Relaxed structures: HfSF2

One point defect at a time was put into HfSF2: F vacancy; Xe interstitial. The perfect cell has 32 atoms. Its lattice was held, and the atoms relaxed.

HfSF2 (P4/mmm), relaxed in r2SCAN:
{"group": "P4/mmm", "cell": {"a": 4.133, "c": 4.837}, "sites": [["F", "2e", 0, 0.5, 0.5], ["Hf", "1d", 0.5, 0.5, 0.5], ["S", "1c", 0.5, 0.5, 0]]}

HfSF2 (P4/mmm), relaxed in PBEsol:
{"group": "P4/mmm", "cell": {"a": 4.127, "c": 4.822}, "sites": [["F", "2e", 0, 0.5, 0.5], ["Hf", "1d", 0.5, 0.5, 0.5], ["S", "1c", 0.5, 0.5, 0]]}

HfSF2 (P4/mmm), relaxed in r2SCAN+D3(BJ)-ATM:
{"group": "P4/mmm", "cell": {"a": 4.126, "c": 4.831}, "sites": [["F", "2e", 0, 0.5, 0.5], ["Hf", "1d", 0.5, 0.5, 0.5], ["S", "1c", 0.5, 0.5, 0]]}

A neutral F vacancy in HfSF2 (P4/mmm), 32-atom cell, spin-polarized, relaxed in r2SCAN:
{"group": "Fmmm", "cell": {"a": 9.673, "b": 16.531, "c": 16.531}, "sites": [["F", "4a", 0, 0, 0], ["F", "8c", 0, 0.25, 0.25], ["F", "8h", 0, 0.2484, 0], ["F", "8i", 0, 0, 0.2503], ["F", "16m", 0, 0.1249, 0.1274], ["F", "16m", 0, 0.1249, 0.3749], ["Hf", "8i", 0, 0, 0.1254], ["Hf", "8i", 0, 0, 0.3785], ["Hf", "16m", 0, 0.2499, 0.375], ["S", "16j", 0.25, 0.25, 0.1247], ["S", "16n", 0.2487, 0, 0.3832]]}

A neutral F vacancy in HfSF2 (P4/mmm), 32-atom cell, spin-polarized, relaxed in PBEsol:
{"group": "Fmmm", "cell": {"a": 9.644, "b": 16.508, "c": 16.508}, "sites": [["F", "4a", 0, 0, 0], ["F", "8c", 0, 0.25, 0.25], ["F", "8h", 0, 0.2481, 0], ["F", "8i", 0, 0, 0.2503], ["F", "16m", 0, 0.1248, 0.3748], ["F", "16m", 0, 0.1248, 0.1279], ["Hf", "8i", 0, 0, 0.1252], ["Hf", "8i", 0, 0, 0.3781], ["Hf", "16m", 0, 0.2499, 0.375], ["S", "16j", 0.25, 0.25, 0.1245], ["S", "16n", 0.2486, 0, 0.3849]]}

A neutral F vacancy in HfSF2 (P4/mmm), 32-atom cell, spin-polarized, relaxed in r2SCAN+D3(BJ)-ATM:
{"group": "Fmmm", "cell": {"a": 9.662, "b": 16.504, "c": 16.504}, "sites": [["F", "4a", 0, 0, 0], ["F", "8c", 0, 0.25, 0.25], ["F", "8h", 0, 0.248, 0], ["F", "8i", 0, 0, 0.2506], ["F", "16m", 0, 0.1248, 0.1277], ["F", "16m", 0, 0.1249, 0.3752], ["Hf", "8i", 0, 0, 0.1255], ["Hf", "8i", 0, 0, 0.3789], ["Hf", "16m", 0, 0.25, 0.375], ["S", "16j", 0.25, 0.25, 0.1247], ["S", "16n", 0.2487, 0, 0.3833]]}
